Relaxed structures from a DFT study of Zn on Si's site next to interstitial Cu in Si (Fd-3m)

They can include metastable forms and reference structures, such as a clean host or a free molecule. Learned potentials proposed many of the starting structures, and made any amorphous part.

A periodic cell (CuSi255Zn, charge -1), relaxed in r2SCAN:
257
Lattice="-10.8885 10.8885 10.8885 10.8885 -10.8885 10.8885 10.8885 10.8885 -10.8885" pbc="T T T"
Si 9.527 9.527 -9.529
Si 10.891 8.17 -8.166
Si 8.166 10.888 -8.166
Si 9.531 6.81 -6.806
Si 6.804 9.526 -6.806
Si 5.444 5.442 -5.443
Si 10.89 5.448 -5.443
Si 8.168 8.167 -5.443
Si 8.163 13.611 -5.447
Si 9.53 4.087 -4.082
Si 6.804 6.805 -4.084
Si 12.249 6.808 -4.08
Si 4.082 9.526 -4.083
Si 9.527 9.527 -4.08
Si 6.793 12.249 -4.095
Si 5.442 2.731 -2.719
Si 10.89 2.724 -2.72
Si 8.168 5.448 -2.72
Si 13.613 5.439 -2.729
Si 2.725 5.451 -2.717
Si 5.445 8.167 -2.72
Si 10.895 8.173 -2.713
Si 2.721 10.888 -2.722
Si 8.148 10.891 -2.739
Si 5.441 13.611 -2.725
Si 2.721 16.314 -2.703
Si 14.971 1.362 -1.361
Si 6.806 4.087 -1.358
Si 12.25 4.087 -1.36
Si 17.694 4.08 -1.364
Si 4.082 6.81 -1.356
Si 9.529 6.809 -1.358
Si 14.962 6.803 -1.367
Si 1.359 9.527 -1.361
Si 6.807 9.527 -1.36
Si 4.083 12.248 -1.36
Si 9.502 12.248 -1.386
Si 6.8 14.973 -1.362
Si 9.539 1.363 -1.348
Si 1.359 14.959 -1.348
Si 5.442 0.002 -0.001
Si 10.895 0 0.008
Si 16.328 0 0.003
Si 2.722 2.722 -0.003
Si 8.168 2.724 0.003
Si 13.61 2.725 0.001
Si 0.002 5.442 -0.002
Si 5.445 5.448 0.003
Si 10.892 5.45 0.004
Si 16.331 5.442 -0.009
Si 2.722 8.17 0.003
Si 8.174 8.173 0.008
Si 5.447 10.889 0.001
Si 2.722 13.603 0.008
Si -0.003 16.331 0.003
Si 4.079 -1.357 1.361
Si 9.527 -1.361 1.363
Si 14.969 -1.363 1.363
Si 1.364 1.358 1.359
Si 6.804 1.361 1.361
Si 12.252 1.363 1.365
Si 17.693 1.361 1.361
Si -1.349 4.071 1.359
Si 4.083 4.083 1.36
Si 9.527 4.087 1.362
Si 14.971 4.087 1.362
Si 1.36 6.806 1.361
Si 6.808 6.808 1.361
Si 12.249 6.818 1.361
Si 4.084 9.529 1.363
Si 9.544 9.532 1.364
Si 1.358 12.246 1.365
Si 6.809 12.249 1.362
Si 4.083 14.971 1.363
Si 1.36 17.694 1.361
Si 5.436 -2.714 2.724
Si 16.331 -2.725 2.723
Si 2.721 0.001 2.723
Si 8.166 0 2.723
Si 13.609 -0.001 2.722
Si 0.007 2.715 2.723
Si 5.44 2.719 2.723
Si 10.888 2.725 2.723
Si 16.33 2.723 2.72
Si -2.704 5.425 2.722
Si 2.722 5.444 2.722
Si 8.159 5.439 2.726
Si 13.606 5.452 2.718
Si -0.002 8.168 2.72
Si 5.447 8.168 2.723
Si 10.897 8.168 2.744
Si 2.723 10.889 2.722
Si 8.175 10.889 2.722
Si -0.004 13.61 2.723
Si 5.447 13.61 2.722
Si -2.718 16.339 2.726
Si 2.721 16.333 2.723
Si 4.082 -4.083 4.085
Si 9.527 -4.086 4.084
Si 1.362 -1.359 4.085
Si 6.804 -1.36 4.085
Si 12.25 -1.363 4.082
Si -1.361 1.36 4.084
Si 4.081 1.36 4.085
Si 9.527 1.362 4.084
Si 14.967 1.362 4.08
Si 1.362 4.083 4.084
Si 6.8 4.079 4.082
Si 12.25 4.087 4.084
Si -1.362 6.807 4.082
Si 4.084 6.806 4.082
Si 9.52 6.803 4.075
Si 1.36 9.531 4.08
Si 6.81 9.529 4.082
Si -1.366 12.249 4.083
Si 4.084 12.248 4.082
Si 1.359 14.971 4.084
Si 2.722 -2.721 5.448
Si 8.168 -2.723 5.444
Si 13.611 -2.725 5.443
Si 0 0.001 5.448
Si 5.442 -0.001 5.448
Si 10.891 0 5.441
Si 16.324 -0.001 5.437
Si 2.721 2.722 5.448
Si 8.162 2.72 5.446
Si 13.608 2.723 5.443
Si -5.445 5.449 5.444
Si -0.001 5.447 5.442
Si 5.443 5.442 5.446
Si 10.879 5.442 5.443
Si -2.727 8.166 5.444
Si 2.723 8.174 5.437
Si 8.168 8.166 5.445
Si -0.002 10.89 5.443
Si 5.447 10.888 5.443
Si 10.897 10.867 5.443
Si -2.72 13.619 5.443
Si 2.722 13.607 5.441
Si 13.557 8.139 5.472
Si -5.417 10.941 5.472
Si 14.962 -6.799 6.808
Si 6.804 -4.082 6.806
Si 12.249 -4.086 6.803
Si 4.081 -1.36 6.811
Si 9.531 -1.36 6.8
Si 1.361 1.361 6.81
Si 6.802 1.361 6.809
Si 12.249 1.361 6.805
Si -1.363 4.084 6.801
Si 4.083 4.083 6.808
Si 9.523 4.08 6.807
Si 14.969 4.083 6.804
Si -4.083 6.804 6.807
Si 1.361 6.817 6.793
Si 6.805 6.806 6.805
Si 12.235 6.769 6.841
Si -1.362 9.529 6.804
Si 4.084 9.528 6.805
Si 9.521 9.536 6.808
Si 1.36 12.25 6.805
Si 6.808 12.25 6.803
Si -4.048 12.263 6.841
Si 4.082 14.967 6.801
Si 2.719 5.462 8.149
Si 8.168 -5.446 8.163
Si 5.444 -2.723 8.169
Si 10.89 -2.723 8.162
Si 2.721 0 8.176
Si 8.171 -0.003 8.16
Si -0.005 2.726 8.164
Si 5.437 2.715 8.175
Si 10.886 2.719 8.169
Si -2.722 5.444 8.167
Si 8.162 5.442 8.169
Si -5.445 8.166 8.162
Si -0.001 8.169 8.164
Si 5.443 8.165 8.169
Si 10.879 8.168 8.169
Si -2.704 10.889 8.186
Si 2.722 10.889 8.167
Si 8.159 10.885 8.172
Si 5.445 13.608 8.162
Si 12.25 -6.806 9.524
Si 9.53 -4.084 9.524
Si 1.363 -1.357 9.545
Si 6.807 -1.352 9.521
Si 4.078 1.358 9.545
Si 9.523 1.36 9.528
Si 1.362 4.108 9.503
Si 6.801 4.081 9.53
Si -6.807 6.807 9.528
Si -1.363 6.81 9.527
Si 4.083 6.803 9.528
Si 9.523 6.804 9.531
Si -4.085 9.529 9.528
Si 1.362 9.527 9.528
Si 6.8 9.528 9.532
Si -6.806 12.249 9.523
Si 8.168 -8.169 10.887
Si 2.743 -2.721 10.898
Si 8.168 -2.721 10.88
Si -0.025 0.026 10.864
Si 5.442 -0.022 10.898
Si 10.885 -0.001 10.889
Si -2.726 2.726 10.885
Si 2.696 2.747 10.864
Si 8.16 2.718 10.893
Si -5.447 5.447 10.889
Si -0.005 5.447 10.885
Si 5.437 5.436 10.896
Si -8.169 8.168 10.888
Si -2.726 8.169 10.889
Si 2.721 8.163 10.889
Si 8.162 8.165 10.891
Si 6.84 -4.119 12.236
Si 1.291 1.431 12.18
Si 6.791 1.361 12.25
Si 6.802 6.802 12.25
Si 4.077 -1.355 12.256
Si 9.523 -1.361 12.25
Si -1.387 4.108 12.251
Si 4.078 4.066 12.253
Si 9.523 4.083 12.251
Si -4.096 6.817 12.251
Si 1.361 6.801 12.25
Zn 2.599 0.123 13.488
Si 5.471 -2.75 13.558
Si 8.158 0.004 13.607
Si -0.025 2.747 13.585
Si 5.442 2.713 13.633
Si 2.721 5.435 13.611
Si -2.74 5.462 13.608
Si 0 8.163 13.61
Cu 3.928 -1.207 14.818
Si 6.803 -6.805 14.97
Si 4.082 -4.077 14.971
Si 1.366 -1.355 14.966
Si 6.798 -1.36 14.971
Si -1.344 1.358 14.967
Si 4.077 1.355 14.966
Si -4.081 4.083 14.972
Si 1.363 4.066 14.967
Si 6.807 4.089 14.963
Si 4.081 6.8 14.97
Si -2.714 2.715 16.326
Si 2.743 2.713 16.332
Si -5.444 5.442 16.332
Si 0.007 5.436 16.326
Si 4.082 -1.36 17.688
Si 1.361 1.361 17.681
Si -1.359 4.081 17.69
Si 2.718 0.004 19.047
Si 0.003 2.718 19.049
Si 1.361 -1.361 20.412
Si -1.361 1.36 20.412
Si 0 -0.001 21.774
